Relaxed surfaces of MoB2 (R-3m)

Miller indices refer to the conventional cell with roughly a = 3.0 Å, c = 20.9 Å. A slab's termination, or an adsorbate's site, needn't be the most stable one. Unless it was free, the lattice is the bulk crystal's, which may come from another functional.

A (10-14) slab with H added as an adsorbate (B32HMo16), relaxed in RPBE with the first 24 atoms held:
49
Lattice="6.0655 0 0 0 7.8383 0 0 0 22.6925" pbc="T T F"
B 0 7.032 6.15
B 3.033 7.032 6.15
B 0 3.601 6.313
B 3.033 3.601 6.313
Mo 1.516 5.296 6.265
Mo 4.549 5.296 6.265
B 1.516 7.572 6.65
B 4.549 7.572 6.65
B 1.516 3.184 7.001
B 4.549 3.184 7.001
Mo 0 1.403 7.12
Mo 3.033 1.403 7.12
B 1.516 4.606 8.395
B 4.549 4.606 8.395
B 1.516 0.37 8.5
B 4.549 0.37 8.5
Mo 0 6.413 8.476
Mo 3.033 6.413 8.476
B 0 0.772 9.299
B 3.033 0.772 9.299
Mo 1.516 2.588 9.407
Mo 4.549 2.588 9.407
B 0 4.415 9.459
B 3.033 4.415 9.459
B 0 5.764 10.729
B 3.033 5.765 10.726
Mo 1.514 7.6 10.795
Mo 4.552 7.6 10.795
B 0 1.587 10.876
B 3.033 1.572 10.895
B 1.512 1.966 11.701
B 4.554 1.966 11.701
Mo 0 3.768 11.718
Mo 3.033 3.77 11.717
B 1.515 5.576 11.801
B 4.551 5.576 11.801
Mo 0 0.921 13.113
Mo 3.033 0.93 13.072
B 1.51 6.954 13.108
B 4.555 6.954 13.108
B 1.519 2.624 13.524
B 4.547 2.624 13.523
Mo 1.535 4.894 13.927
Mo 4.531 4.894 13.927
B 3.033 6.6 13.876
B 0 3.191 14.024
B 3.033 3.167 14.036
B 0 6.733 14.035
H 0 7.749 14.858

A (10-14) slab with H added as an adsorbate (B32HMo16), relaxed in RPBE with the first 24 atoms held:
49
Lattice="6.0655 0 0 0 7.8383 0 0 0 22.6925" pbc="T T F"
B 0 7.032 6.15
B 3.033 7.032 6.15
B 0 3.601 6.313
B 3.033 3.601 6.313
Mo 1.516 5.296 6.265
Mo 4.549 5.296 6.265
B 1.516 7.572 6.65
B 4.549 7.572 6.65
B 1.516 3.184 7.001
B 4.549 3.184 7.001
Mo 0 1.403 7.12
Mo 3.033 1.403 7.12
B 1.516 4.606 8.395
B 4.549 4.606 8.395
B 1.516 0.37 8.5
B 4.549 0.37 8.5
Mo 0 6.413 8.476
Mo 3.033 6.413 8.476
B 0 0.772 9.299
B 3.033 0.772 9.299
Mo 1.516 2.588 9.407
Mo 4.549 2.588 9.407
B 0 4.415 9.459
B 3.033 4.415 9.459
B 0 5.769 10.734
B 3.033 5.772 10.731
Mo 1.518 7.595 10.786
Mo 4.547 7.595 10.786
B 0 1.572 10.891
B 3.033 1.577 10.889
B 1.517 1.978 11.687
B 4.549 1.978 11.687
Mo 0 3.772 11.732
Mo 3.033 3.781 11.727
B 1.515 5.578 11.797
B 4.551 5.578 11.797
Mo 0 0.928 13.067
Mo 3.033 0.945 13.065
B 1.523 7.007 13.178
B 4.543 7.007 13.178
B 1.526 2.63 13.466
B 4.54 2.63 13.466
Mo 1.553 4.918 13.943
Mo 4.513 4.918 13.943
B 0 6.612 13.871
B 3.033 6.594 13.911
B 0 3.105 14.041
B 3.033 3.145 14.04
H 0 3.933 15.061

A (10-14) slab with O added as an adsorbate (B32Mo16O), relaxed in r2SCAN with the first 24 atoms held:
49
Lattice="6.0284 0 0 0 7.776 0 0 0 22.6406" pbc="T T F"
B 0 6.977 6.151
B 3.014 6.977 6.151
B 0 3.569 6.302
B 3.014 3.569 6.302
Mo 1.507 5.252 6.262
Mo 4.521 5.252 6.262
B 1.507 7.508 6.657
B 4.521 7.508 6.657
B 1.507 3.156 6.989
B 4.521 3.156 6.989
Mo 0 1.39 7.117
Mo 3.014 1.39 7.117
B 1.507 4.573 8.377
B 4.521 4.573 8.377
B 1.507 0.369 8.487
B 4.521 0.369 8.487
Mo 0 6.366 8.459
Mo 3.014 6.366 8.459
B 0 0.768 9.281
B 3.014 0.768 9.281
Mo 1.507 2.568 9.386
Mo 4.521 2.568 9.386
B 0 4.382 9.437
B 3.014 4.382 9.437
B 0 5.726 10.701
B 3.014 5.734 10.698
Mo 1.513 7.545 10.757
Mo 4.515 7.545 10.757
B 0 1.57 10.858
B 3.014 1.573 10.858
B 1.507 1.964 11.651
B 4.522 1.965 11.651
Mo 0 3.755 11.699
Mo 3.014 3.76 11.692
B 1.499 5.546 11.758
B 4.53 5.546 11.758
Mo 0 0.935 13.023
Mo 3.014 0.908 13.018
B 1.522 6.932 13.116
B 4.506 6.932 13.116
B 1.525 2.636 13.344
B 4.503 2.636 13.344
B 0 6.623 13.813
Mo 1.526 4.875 13.919
Mo 4.502 4.875 13.919
B 3.014 6.528 13.861
B 3.014 3.142 13.979
B 0 2.982 14.138
O 0 3.95 15.132

A (10-14) slab with O added as an adsorbate (B32Mo16O), relaxed in r2SCAN with the first 24 atoms held:
49
Lattice="6.0284 0 0 0 7.776 0 0 0 22.6406" pbc="T T F"
B 0 6.977 6.151
B 3.014 6.977 6.151
B 0 3.569 6.302
B 3.014 3.569 6.302
Mo 1.507 5.252 6.262
Mo 4.521 5.252 6.262
B 1.507 7.508 6.657
B 4.521 7.508 6.657
B 1.507 3.156 6.989
B 4.521 3.156 6.989
Mo 0 1.39 7.117
Mo 3.014 1.39 7.117
B 1.507 4.573 8.377
B 4.521 4.573 8.377
B 1.507 0.369 8.487
B 4.521 0.369 8.487
Mo 0 6.366 8.459
Mo 3.014 6.366 8.459
B 0 0.768 9.281
B 3.014 0.768 9.281
Mo 1.507 2.568 9.386
Mo 4.521 2.568 9.386
B 0 4.382 9.437
B 3.014 4.382 9.437
B 0 5.729 10.709
B 3.014 5.724 10.699
Mo 1.505 7.542 10.771
Mo 4.523 7.543 10.771
B 0 1.573 10.86
B 3.014 1.568 10.852
B 1.51 1.983 11.648
B 4.518 1.983 11.649
Mo 3.014 3.744 11.65
Mo 0 3.752 11.702
B 1.515 5.541 11.777
B 4.514 5.541 11.777
Mo 0 0.962 13.016
Mo 3.014 0.959 13.016
B 1.513 6.945 13.082
B 4.515 6.944 13.082
B 1.514 2.633 13.478
B 4.515 2.632 13.48
B 3.014 6.558 13.834
Mo 1.525 4.874 13.926
Mo 4.504 4.873 13.926
B 0 3.073 13.99
B 3.014 3.213 13.971
B 0 6.736 14.043
O 0 5.866 15.103

A (10-14) slab with O added as an adsorbate (B32Mo16O), relaxed in HSE06+D4 with the first 24 atoms held:
49
Lattice="6.0284 0 0 0 7.776 0 0 0 22.6406" pbc="T T F"
B 0 6.977 6.151
B 3.014 6.977 6.151
B 0 3.569 6.302
B 3.014 3.569 6.302
Mo 1.507 5.252 6.262
Mo 4.521 5.252 6.262
B 1.507 7.508 6.657
B 4.521 7.508 6.657
B 1.507 3.156 6.989
B 4.521 3.156 6.989
Mo 0 1.39 7.117
Mo 3.014 1.39 7.117
B 1.507 4.573 8.377
B 4.521 4.573 8.377
B 1.507 0.369 8.487
B 4.521 0.369 8.487
Mo 0 6.366 8.459
Mo 3.014 6.366 8.459
B 0 0.768 9.281
B 3.014 0.768 9.281
Mo 1.507 2.568 9.386
Mo 4.521 2.568 9.386
B 0 4.382 9.437
B 3.014 4.382 9.437
B 0 5.745 10.661
B 3.014 5.756 10.663
Mo 1.513 7.561 10.727
Mo 4.515 7.561 10.727
B 0 1.588 10.829
B 3.014 1.584 10.83
B 1.507 1.977 11.609
B 4.521 1.977 11.609
Mo 0 3.77 11.638
Mo 3.014 3.772 11.643
B 1.498 5.551 11.707
B 4.53 5.551 11.707
Mo 3.014 0.936 12.962
Mo 0 0.969 12.957
B 1.525 6.962 13.049
B 4.503 6.962 13.049
B 1.525 2.664 13.272
B 4.504 2.664 13.272
B 0 6.628 13.697
Mo 1.534 4.898 13.829
Mo 4.494 4.898 13.829
B 3.014 6.539 13.772
B 3.014 3.165 13.903
B 0 3.028 14.051
O 0 4.007 15.03

A (10-14) slab with O added as an adsorbate (B32Mo16O), relaxed in HSE06+D4 with the first 24 atoms held:
49
Lattice="6.0284 0 0 0 7.776 0 0 0 22.6406" pbc="T T F"
B 0 6.977 6.151
B 3.014 6.977 6.151
B 0 3.569 6.302
B 3.014 3.569 6.302
Mo 1.507 5.252 6.262
Mo 4.521 5.252 6.262
B 1.507 7.508 6.657
B 4.521 7.508 6.657
B 1.507 3.156 6.989
B 4.521 3.156 6.989
Mo 0 1.39 7.117
Mo 3.014 1.39 7.117
B 1.507 4.573 8.377
B 4.521 4.573 8.377
B 1.507 0.369 8.487
B 4.521 0.369 8.487
Mo 0 6.366 8.459
Mo 3.014 6.366 8.459
B 0 0.768 9.281
B 3.014 0.768 9.281
Mo 1.507 2.568 9.386
Mo 4.521 2.568 9.386
B 0 4.382 9.437
B 3.014 4.382 9.437
B 3.014 5.744 10.662
B 0 5.751 10.672
Mo 1.506 7.557 10.742
Mo 4.523 7.557 10.743
B 0 1.587 10.834
B 3.014 1.584 10.823
B 1.511 1.997 11.607
B 4.517 1.997 11.608
Mo 3.014 3.754 11.599
Mo 0 3.768 11.65
B 1.516 5.546 11.727
B 4.513 5.546 11.727
Mo 0 0.98 12.955
Mo 3.014 0.984 12.961
B 1.511 6.973 13.01
B 4.518 6.972 13.01
B 1.513 2.662 13.388
B 4.515 2.661 13.39
B 3.014 6.561 13.734
Mo 1.528 4.894 13.842
Mo 4.5 4.893 13.842
B 0 3.087 13.912
B 3.014 3.245 13.887
B 0 6.743 13.959
O 0 5.852 14.996
